Orthorhombic Hf2NbSn from first principles

This crystal was derived from Hf2NbAl (Cmcm; itself a constructed crystal) by replacing Al by Sn.

Method
We optimised the atoms and lattice with plane-wave r2SCAN, keeping the symmetry. For comparison we relaxed it with the hybrid HSE06 and PBEsol.

Computing times, on virtual CPUs of a shared AMD EPYC server
Method | k-points | One run
r2SCAN | 7×7×8 | 97 s on 1 CPU
PBEsol | 7×7×8 | 76 s on 1 CPU
r2SCAN+SOC | 7×7×8 | 64 s on 4 CPUs
HSE06 | 6×6×7 | 54 s on 8 CPUs
HISS | 6×6×7 | 57 s on 8 CPUs
One run is the wall time to compute the 8-atom cell from scratch, at fixed geometry with those k-points, plus any analysis of its bands, orbitals and charges, which differs between methods.

HSE06 tends to make a metal's bands too wide and its moments too large, so a GGA is often nearer to measurement. The density of states is a broadened average over interpolated bands, and can be 20% or more from the value at the Fermi level itself.

Structure
data_Hf2NbSn
_symmetry_space_group_name_H-M 'Cmcm'
_symmetry_Int_Tables_number 63
_cell_length_a 6.525
_cell_length_b 10.135
_cell_length_c 4.964
_cell_angle_alpha 90
_cell_angle_beta 90
_cell_angle_gamma 90
loop_
_atom_site_label
_atom_site_fract_x
_atom_site_fract_y
_atom_site_fract_z
Sn1 0 0.1576 0.25
Nb1 0 0.6354 0.25
Hf1 0.2509 0.3969 0.25

Properties
Property | Method and value
Formation energy (eV/atom) | r2SCAN gives −0.298, HSE06 gives −0.309, PBEsol gives −0.303
Volume per atom (Å³) | r2SCAN gives 20.52, HSE06 gives 20.54, PBEsol gives 19.98
Bulk modulus (GPa) | r2SCAN gives 133, PBEsol gives 134
Density of states at E_F (states/eV per atom) | r2SCAN gives 0.72, HSE06 gives 0.61, PBEsol gives 0.79
Shear modulus (GPa) | r2SCAN gives 54, PBEsol gives 52
Debye temperature from elasticity (K) | r2SCAN gives 264, PBEsol gives 259

It has no band gap in r2SCAN, and the states at the Fermi level are mainly Hf d and Nb d. It has none in HSE06 or HISS either.

Stability
At 0 K, PBEsol finds no imaginary vibration at the zone centre.